Relaxed structures from a DFT study of interstitial H near the interface of SiO2 on Si(111)

They can include metastable forms and reference structures, such as a clean host or a free molecule. Learned potentials proposed many of the starting structures, and made any amorphous part.

A periodic cell (H7O85Si182, net moment 1 μB), relaxed in HSE06:
274
Lattice="11.5491 0 0 0 13.3358 0 -0.2515 0.7446 30.4363" pbc="T T T"
Si 9.542 3.593 0.56
Si 7.606 0.191 0.654
Si 11.432 0.258 0.692
Si 0.017 6.873 0.73
Si 3.759 6.904 0.733
Si 1.849 10.191 0.651
Si 9.581 10.237 0.673
Si 5.601 10.312 0.686
Si 3.779 0.366 0.794
Si 1.958 3.447 0.755
Si 5.671 3.573 0.84
Si 7.614 6.831 0.852
Si 1.846 12.433 1.329
Si 7.647 2.443 1.411
Si 11.467 2.486 1.444
Si 7.585 9.149 1.352
Si 1.893 5.71 1.491
Si 9.604 5.777 1.485
Si 3.752 9.122 1.511
Si 11.483 9.107 1.484
Si 5.672 12.501 1.505
Si 9.534 12.452 1.472
Si 5.661 5.794 1.588
Si 3.809 2.48 1.768
Si 1.825 12.062 3.641
Si 7.651 2.45 3.796
Si 11.429 2.556 3.818
Si 9.558 5.796 3.839
Si 11.45 9.081 3.834
Si 7.616 9.175 3.75
Si 9.546 12.48 3.822
Si 1.873 5.772 3.853
Si 5.719 5.837 3.917
Si 3.793 9.098 3.856
Si 5.677 12.494 3.854
Si 3.86 2.573 4.051
H 1.871 0.26 4.193
Si 9.566 1.359 4.621
Si 7.642 4.67 4.605
Si 1.848 8.006 4.611
Si 9.502 8.017 4.591
Si 5.742 8.054 4.633
Si 3.795 11.305 4.628
Si 11.415 11.286 4.609
Si 7.617 11.374 4.601
Si 5.746 1.354 4.685
Si 11.471 4.733 4.658
Si 3.807 4.78 4.735
Si 1.841 1.764 4.809
Si 5.731 1.364 7.023
Si 9.553 1.373 6.979
Si 7.64 4.706 6.963
Si 11.482 4.711 7.005
Si 1.854 8.021 6.965
Si 9.54 8.039 6.963
Si 5.715 8.057 6.988
Si 3.759 11.377 6.989
Si 7.629 11.366 6.963
Si 11.476 11.366 6.964
Si 1.833 1.402 7.098
Si 3.785 4.722 7.06
Si 7.645 0.241 7.776
Si 11.453 0.243 7.785
Si 3.784 0.263 7.784
Si 1.847 3.625 7.83
Si 5.728 3.598 7.769
Si 9.553 3.597 7.759
Si 3.786 6.949 7.782
Si 7.625 6.928 7.772
Si 11.472 6.938 7.762
Si 1.836 10.242 7.75
Si 5.7 10.277 7.768
Si 9.551 10.259 7.76
Si 5.736 3.598 10.111
Si 9.557 3.603 10.105
Si -0.059 6.94 10.121
Si 3.788 6.94 10.127
Si 7.628 6.933 10.137
Si 1.833 10.244 10.104
Si 5.707 10.275 10.126
Si 9.558 10.268 10.127
Si 7.637 13.581 10.125
Si 11.457 13.582 10.143
Si 3.781 0.266 10.151
Si 1.857 3.618 10.167
Si -0.084 2.485 10.889
Si 3.805 2.518 10.893
Si 7.651 2.467 10.889
Si 1.867 5.837 10.931
Si 5.696 5.808 10.913
Si 9.568 5.83 10.887
Si -0.087 9.145 10.946
Si 3.77 9.162 10.88
Si 7.635 9.165 10.913
Si 1.842 12.46 10.883
Si 5.711 12.488 10.935
Si 9.532 12.477 10.961
Si -0.078 2.486 13.229
Si 3.823 2.542 13.237
Si 7.667 2.462 13.234
Si 9.587 5.833 13.233
Si 3.765 9.158 13.219
Si 1.834 12.444 13.228
Si 1.88 5.826 13.285
Si 5.691 5.796 13.271
Si -0.097 9.135 13.322
Si 7.643 9.168 13.274
Si 5.71 12.489 13.299
Si 9.508 12.486 13.334
Si 1.89 1.371 13.838
Si 7.667 4.696 13.933
Si 5.698 8.045 13.944
Si 5.721 1.404 14.024
Si -0.051 4.703 14.024
Si 3.77 11.36 14.025
Si 9.576 1.387 14.114
Si 1.869 8.042 14.058
Si 9.514 8.014 14.13
Si -0.116 11.373 14.068
Si 3.771 4.729 14.183
Si 7.592 11.354 14.183
Si 1.933 1.347 16.12
Si 7.696 4.659 16.245
Si 5.693 8.043 16.259
Si 5.72 1.413 16.366
Si -0.017 4.713 16.37
Si 1.881 8.041 16.409
Si 3.738 11.345 16.37
Si 11.374 11.364 16.425
Si 9.608 1.409 16.503
Si 9.476 7.947 16.525
Si 3.774 4.735 16.625
Si 7.547 11.332 16.601
Si 3.801 13.585 17.026
Si 1.765 10.277 17.098
Si 0.072 13.625 17.059
Si 1.817 3.451 17.15
Si 5.802 3.644 17.154
Si 9.618 3.679 17.233
Si 7.447 6.79 17.151
Si -0.04 6.928 17.168
Si 7.613 13.642 17.168
Si 3.853 7.053 17.303
Si 5.556 10.155 17.27
Si 9.486 10.166 17.305
H 3.748 13.622 18.505
O 0.548 0.46 18.637
O 1.53 2.993 18.727
O 6.911 6.468 18.702
O 1.649 10.312 18.729
O 7.438 0.521 18.792
O 6.141 3.879 18.76
O 9.732 3.911 18.87
O 4.14 7.446 18.904
O 5.25 9.848 18.882
O 9.539 9.958 18.952
Si 1.203 1.632 19.543
Si 0.176 6.821 19.497
Si 6.564 5.175 19.645
Si 4.545 8.728 19.849
H 1.222 5.842 19.869
O 10.269 6.267 20.042
O 0.613 8.283 20.105
Si 1.621 9.561 20.149
O 7.979 11.678 20.104
Si 9.527 4.822 20.205
Si 8.033 13.284 20.161
O 2.546 1.095 20.261
Si 8.903 10.383 20.374
O 9.544 13.793 20.35
O 7.935 4.914 20.453
O 3.149 9.194 20.516
O 0.136 1.9 20.719
O 5.316 5.373 20.669
O 7.99 9.241 21.05
O 5.538 8.49 21.128
O 1.122 10.64 21.23
Si 10.648 0.89 21.436
O 10.059 10.715 21.428
O 7.2 13.815 21.401
O 4.765 1.386 21.548
O 10.131 4.151 21.523
Si 3.169 1.46 21.696
O -0.148 12.894 21.939
Si 6.717 9.152 22.045
Si -0.115 11.284 22.021
O 2.716 2.953 22.135
Si 5.192 5.504 22.278
Si 6.03 0.874 22.394
O 1.389 6.801 22.587
O 6.31 10.611 22.61
O 10.03 1.774 22.651
O 6.639 6.083 22.676
O 3.942 6.432 22.76
O 2.647 13.77 22.842
Si 10.434 3.34 22.87
H 0.611 7.218 22.959
O 5.121 4.096 23.068
O 0.425 3.44 23.247
O 5.585 12.967 23.291
O 6.594 1.997 23.39
O 7.116 8.391 23.438
Si 1.988 3.382 23.523
Si 2.554 6.331 23.61
O 0.006 10.831 23.552
Si 6.04 11.556 23.886
Si 7.031 6.881 24.006
Si 5.988 3.269 24.146
O 9.688 4.001 24.124
O 2.455 4.798 24.074
Si 2.267 0.696 24.402
O 8.425 6.315 24.629
O 2.339 2.285 24.654
O 0.752 13.585 24.671
O 7.218 4.054 24.804
O 4.816 11.044 24.797
O 7.329 11.739 24.862
H 9.858 13.092 24.89
O 2.365 7.14 25.01
Si 0.716 10.572 24.965
O 2.296 10.867 24.953
Si 8.641 4.75 25.064
O 5.805 6.618 25.052
O 0.576 9.012 25.3
O 3.304 13.237 25.349
O 5.017 2.853 25.366
Si 3.543 11.654 25.581
Si 11.114 13.054 25.635
O 0.008 11.539 26.047
Si 1.462 7.923 26.095
Si 7.531 11.96 26.455
O 9.085 4.637 26.614
Si 5.729 6.266 26.634
O 7.506 13.524 26.849
Si 5.086 3.25 26.93
O 8.933 11.285 26.905
O 5.789 4.707 27.033
O 0.333 7.116 26.956
O 10.977 13.959 26.953
O 7.031 7.025 27.167
O 2.457 8.571 27.197
O 3.76 11.44 27.172
O 4.358 6.798 27.26
O 6.358 11.232 27.26
O 3.634 3.308 27.607
O 5.922 2.128 27.719
O 8.491 2.393 27.797
O 10.936 3.147 27.79
O 10.626 9.356 27.8
Si 9.42 3.694 27.888
Si 7.302 1.342 27.959
Si -0.031 1.657 28.048
O 1.568 1.766 27.955
Si 3.75 8.068 28.025
O 4.87 9.22 28.038
Si 5.009 10.823 28.002
O 9.462 7.037 28.089
Si 10.9 7.769 28.075
Si 9.308 10.259 28.094
Si 7.969 7.617 28.3
O 8.069 9.226 28.259
Si 2.694 2.632 28.717
O 9.223 4.401 29.337
O 7.31 0.738 29.453
O 11.064 1.094 29.49
O -0.001 7.586 29.535
O 3.382 7.652 29.529
O 9.472 11.087 29.466
O 5.07 11.344 29.519
O 3.52 1.581 29.642
O 1.995 3.813 29.599
H 1.609 10.794 29.601
O 7.284 7.211 29.685
H 5.265 4.34 29.796

A periodic cell (H7O85Si182, charge -1), relaxed in HSE06:
274
Lattice="11.5491 0 0 0 13.3358 0 -0.2515 0.7446 30.4363" pbc="T T T"
Si 9.565 3.607 0.564
Si 7.63 0.195 0.668
Si 11.467 0.27 0.723
Si 0.032 6.897 0.748
Si 1.875 10.231 0.694
Si 5.607 10.334 0.709
Si 9.586 10.255 0.69
Si 3.811 0.376 0.765
Si 1.967 3.456 0.757
Si 5.685 3.581 0.844
Si 3.77 6.929 0.758
Si 7.622 6.849 0.867
Si 1.894 12.482 1.33
Si 7.665 2.454 1.413
Si 7.59 9.164 1.37
Si 11.479 2.499 1.453
Si 1.906 5.72 1.497
Si 9.615 5.791 1.49
Si 3.764 9.142 1.547
Si 11.499 9.133 1.498
Si 5.691 12.523 1.527
Si 9.56 12.466 1.49
Si 5.669 5.802 1.593
Si 3.823 2.481 1.764
H 0.181 0.14 3.046
Si 1.559 12.657 3.646
Si 7.658 2.46 3.8
Si 11.48 2.5 3.821
Si 9.577 5.802 3.847
Si 11.47 9.118 3.849
Si 7.602 9.171 3.769
Si 9.521 12.464 3.837
Si 1.872 5.779 3.86
Si 5.686 5.837 3.923
Si 3.763 9.207 3.893
Si 5.623 12.476 3.882
Si 3.817 2.502 4.053
Si 9.571 1.357 4.604
Si 7.637 4.691 4.598
Si 11.481 4.701 4.648
Si 1.858 8.018 4.609
Si 9.517 8.036 4.59
Si 5.693 8.077 4.629
Si 11.427 11.335 4.614
Si 7.578 11.376 4.6
Si 3.601 11.468 4.585
Si 1.842 1.413 4.666
Si 5.752 1.351 4.667
Si 3.785 4.73 4.724
Si 3.763 11.38 6.944
Si 1.845 1.362 7.016
Si 5.727 1.358 7.011
Si 9.554 1.366 6.964
Si 7.64 4.706 6.958
Si 11.486 4.708 6.993
Si 1.852 8.031 6.963
Si 9.542 8.041 6.963
Si 5.709 8.06 6.985
Si 7.616 11.358 6.961
Si 11.471 11.36 6.965
Si 3.78 4.714 7.05
Si 9.554 3.591 7.747
Si 1.846 10.254 7.744
Si 7.643 0.237 7.766
Si 11.46 0.242 7.772
Si 3.781 0.251 7.78
Si 1.846 3.588 7.788
Si 5.725 3.591 7.758
Si 3.78 6.945 7.772
Si 7.622 6.928 7.764
Si 11.475 6.935 7.756
Si 5.684 10.28 7.766
Si 9.545 10.262 7.76
Si 3.782 0.261 10.143
Si 1.853 3.595 10.131
Si 5.734 3.593 10.101
Si 9.555 3.599 10.095
Si -0.061 6.936 10.114
Si 3.783 6.933 10.117
Si 7.625 6.931 10.13
Si 1.833 10.241 10.096
Si 5.702 10.268 10.122
Si 9.552 10.262 10.125
Si 7.634 13.575 10.115
Si 11.455 13.578 10.131
Si -0.087 2.478 10.879
Si 3.802 2.51 10.883
Si 7.649 2.462 10.881
Si 1.863 5.817 10.909
Si 5.693 5.804 10.905
Si 9.565 5.825 10.88
Si -0.088 9.142 10.94
Si 3.766 9.156 10.877
Si 7.63 9.161 10.913
Si 1.84 12.457 10.877
Si 5.709 12.482 10.93
Si 9.53 12.474 10.953
Si -0.08 2.483 13.22
Si 3.82 2.539 13.229
Si 7.665 2.459 13.227
Si 9.584 5.83 13.227
Si 3.763 9.152 13.214
Si 1.832 12.441 13.221
Si 1.878 5.815 13.268
Si 5.689 5.794 13.264
Si -0.099 9.131 13.316
Si 7.64 9.164 13.273
Si 5.708 12.485 13.294
Si 9.506 12.483 13.326
Si 1.888 1.368 13.835
Si 7.664 4.693 13.929
Si 5.695 8.042 13.943
Si 5.719 1.401 14.019
Si -0.053 4.699 14.018
Si 1.866 8.033 14.048
Si 3.768 11.356 14.019
Si 9.574 1.384 14.107
Si 9.512 8.011 14.127
Si 11.431 11.369 14.063
Si 3.769 4.726 14.177
Si 7.591 11.351 14.179
Si 1.932 1.346 16.117
Si 7.693 4.659 16.242
Si 5.692 8.042 16.258
Si 5.718 1.413 16.361
Si -0.018 4.71 16.365
Si 1.881 8.036 16.4
Si 3.737 11.344 16.364
Si 11.373 11.363 16.421
Si 9.608 1.408 16.497
Si 9.476 7.946 16.522
Si 3.772 4.736 16.621
Si 7.546 11.331 16.598
Si 3.8 13.584 17.022
Si 1.816 3.449 17.148
Si 1.764 10.274 17.089
Si 0.071 13.624 17.057
Si 5.799 3.645 17.154
Si 9.615 3.679 17.228
Si 7.447 6.79 17.15
Si -0.04 6.926 17.165
Si 7.613 13.642 17.163
Si 3.853 7.054 17.304
Si 5.555 10.155 17.267
Si 9.486 10.165 17.306
H 3.747 13.618 18.502
O 0.546 0.459 18.638
O 1.531 2.991 18.727
O 6.913 6.47 18.703
O 1.649 10.305 18.721
O 7.441 0.524 18.789
O 6.133 3.884 18.762
O 9.727 3.912 18.868
O 4.139 7.45 18.907
O 5.247 9.853 18.882
O 9.541 9.957 18.955
Si 1.203 1.63 19.543
Si 0.171 6.822 19.494
Si 6.561 5.179 19.645
Si 4.542 8.734 19.849
H 1.214 5.842 19.874
O 10.262 6.27 20.039
O 0.61 8.283 20.105
Si 1.618 9.562 20.143
O 7.983 11.681 20.103
Si 9.523 4.823 20.201
Si 8.034 13.287 20.158
O 2.544 1.092 20.264
Si 8.904 10.385 20.376
O 9.543 13.798 20.354
O 7.932 4.913 20.455
O 3.145 9.198 20.517
O 0.138 1.9 20.72
O 5.316 5.384 20.673
O 5.534 8.505 21.133
O 7.987 9.248 21.054
O 1.117 10.647 21.218
Si 10.647 0.894 21.44
O 10.058 10.716 21.434
O 7.196 13.814 21.396
O 10.132 4.152 21.517
O 4.763 1.386 21.551
Si 3.167 1.46 21.7
O -0.152 12.896 21.944
Si -0.114 11.285 22.023
O 2.716 2.954 22.135
Si 6.714 9.165 22.052
Si 5.191 5.516 22.282
Si 6.033 0.882 22.395
O 1.388 6.824 22.609
O 6.314 10.627 22.616
O 10.031 1.781 22.652
O 6.635 6.1 22.681
O 3.941 6.442 22.764
O 2.645 13.772 22.847
Si 10.433 3.349 22.869
H 0.619 7.246 22.99
O 5.123 4.107 23.068
O 0.425 3.446 23.241
O 5.595 12.982 23.303
O 6.605 2.016 23.373
O 7.11 8.404 23.445
Si 1.987 3.386 23.522
Si 2.556 6.34 23.623
O 0.021 10.827 23.55
Si 6.049 11.569 23.897
Si 7.027 6.894 24.015
Si 5.994 3.279 24.143
O 9.688 4.018 24.118
O 2.455 4.802 24.07
Si 2.268 0.7 24.409
O 8.426 6.329 24.627
O 2.336 2.29 24.653
O 0.754 13.586 24.678
O 7.222 4.068 24.797
O 4.822 11.055 24.802
O 7.338 11.752 24.87
H 9.865 13.098 24.903
O 2.374 7.137 25.027
Si 0.727 10.575 24.969
O 2.305 10.878 24.957
Si 8.644 4.765 25.067
O 5.805 6.634 25.063
O 0.595 9.013 25.298
O 5.024 2.85 25.355
O 3.31 13.246 25.353
Si 3.551 11.664 25.593
Si 11.119 13.058 25.652
O 0.012 11.539 26.047
Si 1.472 7.928 26.111
Si 7.54 11.98 26.467
O 9.093 4.654 26.611
Si 5.732 6.27 26.647
Si 5.078 3.249 26.923
O 8.94 11.301 26.913
O 7.516 13.544 26.851
O 5.782 4.705 27.019
O 0.34 7.129 26.969
O 10.988 13.957 26.968
O 7.044 7.009 27.177
O 2.47 8.58 27.204
O 3.768 11.452 27.181
O 4.366 6.805 27.281
O 6.361 11.258 27.266
O 3.617 3.315 27.574
O 5.913 2.128 27.712
O 8.476 2.422 27.787
O 10.934 3.15 27.769
O 10.628 9.367 27.797
Si 9.425 3.708 27.89
Si 7.301 1.359 27.968
O 1.563 1.77 27.979
Si 3.764 8.083 28.041
O 4.888 9.231 28.018
Si 5.019 10.836 28.016
Si -0.038 1.664 28.073
O 9.471 7.048 28.101
Si 10.907 7.784 28.091
Si 9.309 10.266 28.1
O 8.069 9.231 28.232
Si 7.975 7.623 28.308
Si 2.7 2.646 28.716
O 9.235 4.417 29.334
O 7.314 0.756 29.458
O 11.029 1.126 29.505
O 0.008 7.612 29.546
O 3.399 7.692 29.547
O 9.465 11.082 29.475
O 5.077 11.341 29.532
O 3.569 1.612 29.614
O 2.011 3.832 29.594
H 1.626 10.844 29.643
O 7.288 7.235 29.694
H 5.283 4.355 29.799

A periodic cell (H7O85Si182, net moment 1 μB), relaxed in HSE06:
274
Lattice="11.5491 0 0 0 13.3358 0 -0.2515 0.7446 30.4363" pbc="T T T"
Si 9.567 3.602 0.56
Si 7.636 0.202 0.659
Si 11.468 0.268 0.681
Si 0.031 6.892 0.735
Si 3.765 6.918 0.737
Si 1.864 10.231 0.693
Si 5.609 10.328 0.689
Si 9.588 10.254 0.678
Si 3.815 0.387 0.767
Si 1.969 3.45 0.751
Si 5.689 3.585 0.834
Si 7.624 6.844 0.853
Si 1.89 12.485 1.338
Si 7.666 2.458 1.407
Si 7.591 9.161 1.354
Si 11.484 2.49 1.459
Si 1.901 5.716 1.488
Si 9.617 5.79 1.484
Si 3.761 9.137 1.519
Si 11.493 9.128 1.491
Si 5.695 12.518 1.504
Si 9.567 12.463 1.485
Si 5.668 5.805 1.584
Si 3.83 2.49 1.759
H 0.331 13.386 3.169
Si 1.661 12.594 3.706
Si 7.666 2.469 3.792
Si 11.488 2.518 3.836
Si 1.87 5.776 3.85
Si 9.573 5.806 3.839
Si 11.464 9.113 3.841
Si 7.6 9.169 3.753
Si 9.526 12.466 3.84
Si 5.679 5.834 3.913
Si 3.748 9.17 3.861
Si 5.656 12.507 3.855
Si 3.821 2.503 4.048
Si 9.578 1.363 4.614
Si 7.635 4.699 4.601
Si 1.843 8.01 4.614
Si 9.51 8.039 4.593
Si 5.696 8.077 4.632
Si 11.428 11.323 4.632
Si 3.712 11.409 4.62
Si 7.583 11.369 4.606
Si 1.849 1.419 4.683
Si 5.76 1.37 4.676
Si 3.778 4.732 4.729
Si 11.478 4.716 4.654
Si 1.837 1.364 7.032
Si 5.729 1.363 7.018
Si 9.552 1.371 6.973
Si 7.636 4.71 6.96
Si 11.48 4.71 6.999
Si 1.848 8.027 6.968
Si 9.536 8.041 6.965
Si 5.703 8.059 6.986
Si 3.746 11.389 6.982
Si 7.615 11.364 6.965
Si 11.464 11.365 6.982
Si 3.778 4.716 7.054
Si 7.641 0.241 7.775
Si 11.453 0.246 7.788
Si 3.779 0.267 7.794
Si 1.843 3.596 7.794
Si 5.723 3.596 7.766
Si 9.548 3.596 7.754
Si 3.776 6.945 7.779
Si 7.617 6.93 7.77
Si 11.468 6.937 7.762
Si 1.83 10.247 7.757
Si 5.685 10.279 7.766
Si 9.537 10.259 7.768
Si 1.849 3.596 10.138
Si 5.73 3.596 10.108
Si 9.55 3.602 10.101
Si -0.066 6.938 10.12
Si 3.779 6.934 10.123
Si 7.62 6.934 10.135
Si 1.827 10.243 10.108
Si 5.695 10.274 10.126
Si 9.548 10.265 10.133
Si 7.631 13.578 10.124
Si 11.45 13.581 10.144
Si 3.778 0.265 10.157
Si 3.799 2.515 10.891
Si 7.645 2.465 10.887
Si 11.457 2.482 10.886
Si 1.859 5.819 10.913
Si 5.689 5.807 10.912
Si 9.559 5.828 10.885
Si 11.455 9.143 10.947
Si 3.762 9.157 10.882
Si 7.624 9.164 10.915
Si 1.836 12.46 10.886
Si 5.706 12.485 10.937
Si 9.525 12.476 10.962
Si -0.084 2.485 13.227
Si 3.817 2.542 13.236
Si 7.661 2.461 13.233
Si 9.58 5.832 13.231
Si 3.759 9.154 13.219
Si 1.829 12.443 13.229
Si 1.875 5.816 13.273
Si 5.685 5.795 13.27
Si -0.103 9.133 13.322
Si 7.635 9.167 13.276
Si 5.705 12.487 13.301
Si 9.502 12.485 13.334
Si 1.884 1.371 13.838
Si 7.661 4.694 13.932
Si 5.691 8.043 13.946
Si 5.715 1.403 14.023
Si -0.057 4.702 14.021
Si 3.765 11.358 14.024
Si 9.57 1.386 14.113
Si 1.862 8.034 14.051
Si 9.507 8.012 14.129
Si 11.427 11.371 14.069
Si 3.765 4.728 14.182
Si 7.587 11.353 14.186
Si 1.929 1.348 16.12
Si 7.69 4.659 16.245
Si 5.688 8.043 16.26
Si 5.714 1.414 16.365
Si -0.022 4.714 16.368
Si 1.877 8.037 16.402
Si 3.734 11.345 16.368
Si 11.37 11.364 16.425
Si 9.604 1.409 16.502
Si 9.471 7.947 16.523
Si 3.768 4.737 16.625
Si 7.543 11.333 16.605
Si 3.796 13.585 17.024
Si 1.812 3.452 17.149
Si 1.761 10.275 17.092
Si 0.068 13.625 17.06
Si 5.796 3.645 17.154
Si 9.614 3.68 17.232
Si 7.443 6.79 17.151
Si -0.044 6.928 17.167
Si 7.609 13.644 17.168
Si 3.849 7.055 17.305
Si 5.552 10.156 17.271
Si 9.484 10.165 17.306
H 3.743 13.62 18.503
O 0.545 0.461 18.638
O 1.525 2.996 18.725
O 6.909 6.469 18.702
O 1.648 10.304 18.722
O 7.435 0.529 18.792
O 6.133 3.882 18.76
O 9.728 3.912 18.869
O 4.136 7.449 18.906
O 5.243 9.852 18.883
O 9.542 9.953 18.952
Si 1.2 1.634 19.543
Si 0.17 6.823 19.497
Si 6.56 5.177 19.646
H 1.215 5.842 19.869
Si 4.54 8.732 19.851
O 10.261 6.27 20.04
O 0.608 8.284 20.106
Si 1.616 9.562 20.146
O 7.984 11.681 20.09
Si 9.522 4.824 20.204
Si 8.033 13.286 20.158
O 2.546 1.1 20.259
Si 8.903 10.385 20.371
O 9.542 13.8 20.35
O 7.931 4.913 20.453
O 3.143 9.196 20.518
O 0.135 1.903 20.72
O 5.314 5.379 20.671
O 7.985 9.248 21.048
O 5.533 8.501 21.131
O 1.116 10.647 21.22
Si 10.645 0.895 21.438
O 10.055 10.719 21.429
O 7.198 13.804 21.401
O 4.768 1.389 21.544
O 10.13 4.155 21.522
Si 3.172 1.465 21.693
O -0.153 12.898 21.94
Si 6.714 9.163 22.046
Si -0.117 11.287 22.018
O 2.721 2.959 22.132
Si 5.192 5.512 22.28
Si 6.032 0.878 22.393
O 1.392 6.815 22.592
O 6.312 10.624 22.611
O 10.029 1.781 22.652
O 6.639 6.094 22.675
O 3.943 6.44 22.763
O 2.65 13.775 22.839
Si 10.436 3.347 22.869
H 0.608 7.218 22.965
O 5.124 4.105 23.071
O 0.428 3.441 23.239
O 5.585 12.979 23.299
O 6.603 2.008 23.377
O 7.114 8.402 23.439
Si 1.99 3.387 23.519
O 0.012 10.831 23.548
Si 2.555 6.338 23.613
Si 6.043 11.566 23.889
Si 7.032 6.893 24.006
Si 5.997 3.276 24.142
O 9.697 4.014 24.125
O 2.454 4.804 24.071
Si 2.271 0.701 24.399
O 8.428 6.327 24.625
O 2.343 2.29 24.65
O 0.755 13.589 24.665
O 7.226 4.063 24.797
O 4.82 11.05 24.801
O 7.332 11.752 24.865
H 9.861 13.098 24.886
O 2.369 7.142 25.015
Si 0.72 10.577 24.963
O 2.3 10.873 24.952
Si 8.646 4.763 25.062
O 5.808 6.631 25.054
O 0.582 9.016 25.3
O 3.307 13.243 25.347
O 5.032 2.851 25.362
Si 3.546 11.66 25.581
Si 11.117 13.06 25.631
O 0.01 11.545 26.042
Si 1.467 7.93 26.098
Si 7.536 11.977 26.458
O 9.088 4.655 26.613
Si 5.735 6.275 26.636
Si 5.092 3.256 26.925
O 8.936 11.299 26.909
O 7.514 13.541 26.85
O 10.983 13.966 26.947
O 5.793 4.713 27.026
O 0.339 7.128 26.963
O 7.039 7.03 27.169
O 2.465 8.581 27.196
O 3.762 11.449 27.174
O 4.365 6.805 27.268
O 6.361 11.254 27.265
O 3.634 3.32 27.587
O 5.928 2.14 27.724
O 8.496 2.412 27.798
O 10.946 3.159 27.764
O 10.628 9.369 27.797
Si 9.432 3.709 27.883
Si 7.31 1.358 27.962
Si -0.03 1.669 28.04
O 1.571 1.77 27.959
Si 3.759 8.081 28.026
O 4.881 9.231 28.029
Si 5.013 10.835 28.003
O 9.469 7.049 28.097
Si 10.906 7.784 28.078
Si 9.311 10.27 28.095
Si 7.974 7.627 28.301
O 8.072 9.236 28.256
Si 2.703 2.642 28.705
O 9.251 4.411 29.336
O 7.326 0.752 29.456
O 11.044 1.122 29.481
O 0.007 7.612 29.538
O 3.389 7.679 29.532
O 9.475 11.093 29.47
O 5.07 11.349 29.522
O 3.553 1.598 29.615
O 2.006 3.819 29.593
H 1.615 10.89 29.64
O 7.288 7.222 29.687
H 5.282 4.353 29.791
